Relaxed point defects in LaAgTeO (P4/nmm)

Each is one defect in a periodic cell, named by the atoms that it adds and removes. Nearby atoms may have rearranged, and its site needn't be the most stable one. Unless it was free, the lattice is the bulk crystal's, which may come from another functional.

One interstitial H atom (Ag16HLa16O16Te16, charge +1), loosely relaxed in r2SCAN+rVV10:
65
Lattice="-8.4384 -8.4384 0 8.4384 -8.4384 0 0 -8.4384 9.874" pbc="T T T"
O 1.05 -13.736 0.008
O -3.155 -5.299 0.009
O -5.268 -7.481 0.157
H -5.275 -8.088 0.937
La -3.159 -11.585 1.134
La 1.099 -7.375 1.148
La 5.235 -7.373 1.147
La 1.057 -3.148 1.135
La 0.843 -15.79 1.224
La 1.05 -11.586 1.159
La 5.286 -11.591 1.161
La -2.947 -7.353 1.223
Te 3.165 -13.734 2.943
Te -5.275 -9.464 2.943
Te -1.084 -17.931 2.986
Te -5.271 -13.686 2.956
Te -1.099 -13.689 2.985
Te -1.024 -9.496 2.988
Te 3.166 -9.489 2.966
Te -1.008 -5.249 2.984
Ag 1.056 -17.923 4.91
Ag 3.177 -15.815 4.938
Ag 1.052 -13.72 4.889
Ag 5.279 -13.719 4.886
Ag -5.265 -11.61 4.931
Ag 3.173 -11.621 4.898
Ag -3.165 -9.486 4.906
Ag 1.079 -9.475 4.949
Ag -1.024 -7.376 4.949
Ag 3.173 -7.373 4.914
Ag -1.033 -20.031 4.969
Ag -3.188 -17.914 4.952
Ag -1.068 -15.816 4.951
Ag -7.359 -13.723 4.956
Ag -3.188 -13.725 4.955
Ag -1.054 -11.596 4.969
Te 1.084 -20.03 6.901
Te -3.188 -15.815 6.928
Te 1.053 -15.819 6.878
Te 5.292 -15.819 6.875
Te -3.173 -11.595 6.897
Te 1.069 -11.612 6.879
Te 5.278 -11.615 6.874
Te 1.097 -7.378 6.928
La -5.262 -18.018 8.62
La -1.065 -22.134 8.679
La -1.041 -17.937 8.688
La 3.175 -17.931 8.696
La -5.266 -13.673 8.75
La -1.029 -13.693 8.68
La 3.174 -13.714 8.68
La -1.053 -9.496 8.688
O 3.171 -15.816 9.845
O 1.065 -13.699 9.846
O 5.27 -13.697 9.848
O 3.174 -11.58 9.824
O 3.174 -20.058 9.861
O -1.042 -20.038 9.856
O -7.391 -17.906 9.866
O -3.151 -17.905 9.864
O 1.063 -17.933 9.857
O 5.272 -17.935 9.862
O -1.003 -15.809 9.868
O 7.345 -15.807 9.867
O -1.051 -11.599 9.856

One interstitial H atom (Ag16HLa16O16Te16, charge -1), loosely relaxed in r2SCAN+rVV10:
65
Lattice="-8.4384 -8.4384 0 8.4384 -8.4384 0 0 -8.4384 9.874" pbc="T T T"
O -1.048 -15.82 0.019
O -3.161 -13.711 0.02
O -3.163 -9.5 0.032
O 5.278 -9.498 0.021
O -5.269 -7.379 0.034
O -1.042 -7.38 0.04
O 3.166 -7.378 0.024
O -3.159 -5.273 0.033
La 1.061 -11.616 1.103
La 1.058 -3.17 1.104
La 1.051 -15.822 1.162
La -3.16 -11.609 1.163
La 5.279 -11.602 1.164
La 1.061 -7.383 1.164
La 5.273 -7.385 1.164
La -3.156 -7.391 1.342
Te 3.089 -13.634 2.93
Te -5.371 -9.582 2.915
Te -0.947 -9.605 2.902
Te -0.967 -5.171 2.915
Te -1.057 -17.919 2.983
Te -5.266 -13.719 2.988
Te -1.054 -13.727 2.984
Te 3.177 -9.488 2.983
H -3.115 -7.411 3.648
Ag 3.207 -15.82 4.815
Ag 5.272 -13.729 4.811
Ag -3.166 -9.449 4.764
Ag -1.115 -7.38 4.768
Ag -1.041 -15.82 4.949
Ag -3.162 -13.705 4.933
Ag 5.275 -9.496 4.932
Ag -1.046 -20.041 4.97
Ag 1.061 -17.925 4.962
Ag -5.275 -15.821 4.954
Ag 1.058 -13.713 4.96
Ag -5.261 -11.594 4.962
Ag -1.048 -11.591 4.965
Ag 3.171 -11.601 4.967
Ag 1.04 -9.481 4.953
Ag 1.04 -5.283 4.951
Te 1.071 -20.049 6.916
Te -3.157 -15.819 6.896
Te 1.071 -15.815 6.898
Te -3.158 -11.585 6.886
Te 1.066 -11.601 6.919
Te 5.28 -11.615 6.894
Te 1.035 -7.38 6.885
Te 5.273 -15.811 6.967
La -1.061 -22.162 8.705
La -5.249 -17.9 8.743
La -1.068 -17.905 8.749
La 3.189 -17.912 8.708
La -5.241 -13.731 8.745
La -1.069 -13.733 8.745
La 3.188 -13.72 8.708
La -1.063 -9.477 8.701
O 1.055 -22.173 9.843
O -5.251 -20.041 9.85
O -1.057 -20.048 9.844
O 1.069 -17.926 9.847
O 1.066 -13.724 9.843
O -1.059 -11.593 9.845
O 1.049 -9.48 9.847
O 3.191 -20.033 9.852

One interstitial H atom (Ag16HLa16O16Te16, atomic moments summing to 0.7 μB), relaxed in r2SCAN+rVV10:
65
Lattice="-8.4384 -8.4384 0 8.4384 -8.4384 0 0 -8.4384 9.874" pbc="T T T"
O -1.047 -15.817 0.004
O -3.167 -13.699 0.008
O -3.163 -9.484 0.005
O 5.271 -9.494 0.001
O -5.261 -7.379 -0.001
O -1.054 -7.381 0.008
O 3.159 -7.377 0.012
La 1.074 -11.62 1.122
La 5.272 -11.602 1.148
La 1.049 -3.155 1.143
La 1.056 -15.817 1.151
La -3.163 -11.598 1.153
La -3.155 -7.39 1.201
La 1.056 -7.38 1.154
La 5.271 -7.378 1.151
Te -0.949 -9.591 2.891
Te -5.323 -9.514 2.947
Te -1.033 -5.229 2.946
Te -1.056 -17.929 2.966
Te -5.276 -13.71 2.964
Te -1.052 -13.716 2.962
Te 3.159 -13.703 2.969
Te 3.17 -9.493 2.963
H -2.799 -7.753 3.985
Ag 1.045 -17.923 4.945
Ag -5.274 -15.818 4.937
Ag -1.05 -15.816 4.932
Ag 3.142 -15.8 4.943
Ag -3.166 -13.703 4.92
Ag 1.045 -13.697 4.928
Ag 5.257 -13.669 4.936
Ag -5.277 -11.594 4.925
Ag -1.045 -11.59 4.933
Ag 3.162 -11.585 4.943
Ag 1.044 -9.489 4.924
Ag 5.272 -9.484 4.919
Ag -3.173 -9.429 4.855
Ag -1.113 -7.368 4.869
Ag 1.045 -5.261 4.912
Ag -1.049 -20.028 4.952
Te -3.157 -11.547 6.844
Te 1.007 -7.383 6.848
Te 1.064 -20.042 6.898
Te -3.164 -15.81 6.89
Te 1.048 -15.812 6.901
Te 1.061 -11.598 6.901
Te 5.278 -11.582 6.901
Te 5.246 -15.787 6.983
La -1.06 -22.15 8.703
La -5.264 -17.916 8.718
La -1.052 -17.926 8.715
La 3.172 -17.921 8.706
La -5.253 -13.727 8.698
La -1.061 -13.716 8.712
La 3.164 -13.703 8.719
La -1.06 -9.483 8.708
O 1.064 -22.164 9.843
O 3.184 -20.049 9.845
O 1.064 -17.932 9.848
O -5.27 -20.029 9.867
O -1.048 -20.048 9.851
O -3.165 -13.719 9.869
O 1.047 -13.708 9.863
O -1.058 -11.597 9.854
O 1.049 -9.481 9.853
